Relaxed structures: F-43m ScPtSb(110) on P-4m2 Si3Ge(112) [diamond structure (110)]

3 cells of ScPtSb(110) on 2 of Si3Ge(112), with [1-1-2] along [11-1]; the film is strained by −0.1% and −0.4% in the plane and +0.3% along its normal. The learned potential PET-MAD placed the film on the substrate, for up to three pairs of terminations. DFT then relaxed up to 6 Å on each side of the interface, with the rest of the substrate held and the rest of the film rigid, and the same atoms of each slab alone.

The strained slab of F-43m ScPtSb(110) alone (30 Pt, 30 Sb and 30 Sc atoms), relaxed in r2SCAN+rVV10:
90
Lattice="0 7.7543 0 -10.9406 0 0 0 0 33.6" pbc="T T F"
Sb -4.171 2.098 6.527
Sb -7.818 4.683 6.527
Sb -0.524 7.268 6.527
Sc -9.669 2.062 6.796
Sc -2.375 4.647 6.796
Sc -6.022 7.231 6.796
Pt -6.949 2.039 6.902
Pt -10.596 4.624 6.902
Pt -3.302 7.209 6.902
Sc -2.419 0.712 8.924
Sc -6.065 3.297 8.924
Sc -9.712 5.882 8.924
Pt -10.604 0.735 8.971
Sb -7.905 0.683 8.957
Pt -3.31 3.32 8.971
Sb -0.611 3.267 8.957
Pt -6.957 5.904 8.971
Sb -4.258 5.852 8.957
Sc -9.717 1.996 11.194
Pt -6.987 1.987 11.188
Sb -4.245 1.995 11.179
Pt -10.634 4.572 11.188
Sb -7.892 4.58 11.179
Sc -2.423 4.581 11.194
Sc -6.07 7.166 11.194
Pt -3.34 7.156 11.188
Sb -0.598 7.165 11.179
Pt -10.636 0.69 13.426
Sb -7.896 0.696 13.425
Sc -2.43 0.691 13.425
Sc -6.077 3.276 13.425
Pt -3.342 3.275 13.426
Sb -0.602 3.281 13.425
Sc -9.723 5.861 13.425
Pt -6.989 5.86 13.426
Sb -4.249 5.866 13.425
Sc -9.723 1.984 15.673
Pt -6.989 1.983 15.674
Sb -4.249 1.989 15.672
Pt -10.636 4.567 15.674
Sb -7.896 4.573 15.672
Sc -2.43 4.568 15.673
Sc -6.077 7.153 15.673
Pt -3.342 7.152 15.674
Sb -0.602 7.158 15.672
Pt -10.636 0.69 17.922
Sb -7.896 0.696 17.92
Sc -2.43 0.691 17.921
Sc -6.077 3.276 17.921
Pt -3.342 3.275 17.922
Sb -0.602 3.281 17.92
Sc -9.723 5.861 17.921
Pt -6.989 5.86 17.922
Sb -4.249 5.866 17.92
Sc -9.723 1.984 20.169
Pt -6.989 1.983 20.17
Sb -4.249 1.989 20.168
Pt -10.636 4.567 20.17
Sb -7.896 4.573 20.168
Sc -2.43 4.568 20.169
Sc -6.077 7.153 20.169
Pt -3.342 7.152 20.17
Sb -0.602 7.158 20.168
Pt -10.636 0.69 22.418
Sb -7.896 0.696 22.416
Sc -2.43 0.691 22.417
Sc -6.077 3.276 22.417
Pt -3.342 3.275 22.418
Sb -0.602 3.281 22.416
Sc -9.723 5.861 22.417
Pt -6.989 5.86 22.418
Sb -4.249 5.866 22.416
Sc -9.714 1.998 24.675
Pt -6.977 1.994 24.657
Sb -4.257 1.974 24.652
Pt -10.624 4.579 24.657
Sb -7.904 4.559 24.652
Sc -2.42 4.583 24.675
Sb -0.61 7.144 24.652
Sc -6.067 7.168 24.675
Pt -3.33 7.164 24.657
Pt -10.585 0.762 26.728
Pt -3.291 3.347 26.728
Pt -6.938 5.932 26.728
Sc -2.384 0.755 26.812
Sc -6.031 3.34 26.812
Sc -9.678 5.925 26.812
Sb -7.836 0.78 27.09
Sb -0.543 3.364 27.09
Sb -4.189 5.949 27.09
